Relaxed crystal structures

HfSi2N4 (R-3m), relaxed in r2SCAN:
{"group": "R-3m", "cell": {"a": 3.047, "c": 29.174}, "sites": [["Hf", "3a", 0, 0, 0], ["Si", "6c", 0, 0, 0.2329], ["N", "6c", 0, 0, 0.2923], ["N", "6c", 0, 0, 0.116]]}
